Relaxed structures: Ta(110) on TiO2-ended SrTiO3(001) (cubic perovskite structure)

The metal film is strained to fit the substrate, and the learned potential PET-MAD placed it. DFT then relaxed the substrate's upper half and the film's two nearest planes, with the rest of the film rigid.

The substrate's slab alone (45 O, 15 Sr and 15 Ti atoms), relaxed in r2SCAN+rVV10:
75
Lattice="3.8971 3.8971 0 -11.6912 7.7941 0 0 0 30.1744" pbc="T T F"
O -1.949 1.948 5.5
O 1.948 1.948 5.5
O -5.846 5.846 5.5
O -1.949 5.846 5.5
O -5.846 9.743 5.5
Sr 0.001 0.001 5.688
Sr -3.896 3.898 5.688
Sr 0.001 3.898 5.688
Sr -7.793 7.795 5.688
Sr -3.896 7.795 5.688
Ti -1.947 1.949 7.401
O 0 1.949 7.447
Ti 1.95 1.949 7.401
O -5.844 3.897 7.447
O -1.947 3.897 7.447
O 1.95 3.897 7.447
O -7.794 5.846 7.447
Ti -5.844 5.846 7.401
O -3.897 5.846 7.447
Ti -1.947 5.846 7.401
O 0 5.846 7.447
O -9.741 7.794 7.447
O -5.844 7.794 7.447
O -7.794 9.743 7.447
Ti -5.844 9.743 7.401
Sr 0 0 9.417
O -1.949 1.948 9.417
O 1.949 1.949 9.417
Sr -3.897 3.897 9.417
Sr 0 3.897 9.417
O -5.846 5.846 9.417
O -1.949 5.846 9.417
Sr -7.794 7.794 9.417
Sr -3.897 7.794 9.417
O -5.846 9.743 9.417
O 0.013 1.944 11.349
Ti -1.972 1.956 11.332
Ti 1.925 1.956 11.331
O -5.826 3.894 11.35
O -1.935 3.895 11.349
Ti -5.87 5.851 11.331
Ti -1.972 5.852 11.331
Ti -5.87 9.748 11.33
O 1.964 3.894 11.353
O -7.783 5.837 11.352
O -3.885 5.846 11.353
O 0.012 5.84 11.354
O -9.724 7.79 11.351
O -5.836 7.79 11.35
O -7.782 9.742 11.351
O -1.928 1.951 13.311
O -5.833 5.84 13.313
O -1.934 5.841 13.313
O -9.729 9.736 13.312
O -5.834 9.736 13.314
Sr -3.918 3.902 13.425
Sr -0.018 3.905 13.426
Sr 3.878 3.905 13.421
Sr -7.816 7.799 13.422
Sr -3.919 7.798 13.425
Ti -1.999 1.966 15.148
Ti 1.899 1.965 15.149
Ti -5.9 5.86 15.149
Ti -2.004 5.86 15.149
Ti -5.9 9.758 15.148
O 0.047 1.94 15.247
O -5.803 3.883 15.238
O -1.907 3.888 15.239
O 1.988 3.887 15.23
O -7.753 5.83 15.242
O -3.853 5.836 15.24
O 0.049 5.837 15.239
O -9.703 7.779 15.234
O -5.809 7.777 15.238
O -7.752 9.731 15.244

The substrate's slab alone (45 O, 15 Sr and 15 Ti atoms), relaxed in r2SCAN+rVV10:
75
Lattice="3.8971 3.8971 0 -11.6912 7.7941 0 0 0 30.1744" pbc="T T F"
O -1.949 1.948 5.5
O 1.948 1.948 5.5
O -5.846 5.846 5.5
O -1.949 5.846 5.5
O -5.846 9.743 5.5
Sr 0.001 0.001 5.688
Sr -3.896 3.898 5.688
Sr 0.001 3.898 5.688
Sr -7.793 7.795 5.688
Sr -3.896 7.795 5.688
Ti -1.947 1.949 7.401
O 0 1.949 7.447
Ti 1.95 1.949 7.401
O -5.844 3.897 7.447
O -1.947 3.897 7.447
O 1.95 3.897 7.447
O -7.794 5.846 7.447
Ti -5.844 5.846 7.401
O -3.897 5.846 7.447
Ti -1.947 5.846 7.401
O 0 5.846 7.447
O -9.741 7.794 7.447
O -5.844 7.794 7.447
O -7.794 9.743 7.447
Ti -5.844 9.743 7.401
Sr 0 0 9.417
O -1.949 1.948 9.417
O 1.949 1.949 9.417
Sr -3.897 3.897 9.417
Sr 0 3.897 9.417
O -5.846 5.846 9.417
O -1.949 5.846 9.417
Sr -7.794 7.794 9.417
Sr -3.897 7.794 9.417
O -5.846 9.743 9.417
Ti -1.934 1.936 11.334
Ti -5.832 5.833 11.334
Ti -1.934 5.833 11.334
Ti -9.728 9.73 11.334
Ti -5.831 9.73 11.334
O -0.007 1.956 11.353
O -5.855 3.903 11.353
O -1.958 3.903 11.353
O 1.94 3.903 11.353
O -7.801 5.853 11.353
O -3.904 5.853 11.353
O -0.007 5.853 11.353
O -9.752 7.8 11.353
O -5.855 7.8 11.353
O -7.801 9.751 11.353
O -1.961 1.96 13.315
O 1.936 1.96 13.315
O -5.858 5.858 13.315
O -1.961 5.858 13.315
O -5.858 9.755 13.315
Sr -3.88 3.88 13.422
Sr 0.018 3.88 13.422
Sr -7.777 7.777 13.422
Sr -3.88 7.777 13.422
Sr -7.777 11.674 13.422
Ti -1.9 1.9 15.153
O -0.041 1.986 15.243
O -5.883 3.938 15.243
O -1.986 3.938 15.243
O 1.911 3.938 15.243
Ti -5.797 5.797 15.153
Ti -1.9 5.797 15.153
O -7.836 5.883 15.243
O -3.939 5.883 15.243
O -0.041 5.883 15.243
O -9.78 7.835 15.243
O -5.883 7.835 15.243
Ti -9.694 9.694 15.153
Ti -5.797 9.694 15.153
O -7.836 9.78 15.243

The strained film alone (40 Ta atoms), relaxed in r2SCAN+rVV10:
40
Lattice="3.8971 3.8971 0 -11.6912 7.7941 0 0 0 30.1744" pbc="T T F"
Ta -1.528 1.452 17.571
Ta 1.59 2.621 17.571
Ta -3.866 3.011 17.571
Ta -0.749 4.18 17.571
Ta -6.205 4.57 17.571
Ta -3.087 5.739 17.571
Ta -8.543 6.129 17.571
Ta -5.425 7.298 17.571
Ta -10.881 7.687 17.571
Ta -7.763 8.857 17.571
Ta 0.029 2.035 19.816
Ta 3.147 3.204 19.816
Ta -2.309 3.594 19.816
Ta 0.809 4.763 19.816
Ta -4.647 5.152 19.816
Ta -1.529 6.322 19.816
Ta -6.985 6.711 19.816
Ta -3.868 7.88 19.816
Ta -9.323 8.27 19.816
Ta -6.206 9.439 19.816
Ta -1.529 1.447 22.121
Ta 1.589 2.616 22.121
Ta -3.867 3.006 22.121
Ta -0.75 4.175 22.121
Ta -6.206 4.565 22.121
Ta -3.088 5.734 22.121
Ta -8.544 6.124 22.121
Ta -5.426 7.293 22.121
Ta -10.882 7.682 22.121
Ta -7.764 8.852 22.121
Ta 0.03 2.032 24.451
Ta 3.147 3.201 24.451
Ta -2.308 3.59 24.451
Ta 0.809 4.76 24.451
Ta -4.647 5.149 24.451
Ta -1.529 6.318 24.451
Ta -6.985 6.708 24.451
Ta -3.867 7.877 24.451
Ta -9.323 8.267 24.451
Ta -6.205 9.436 24.451
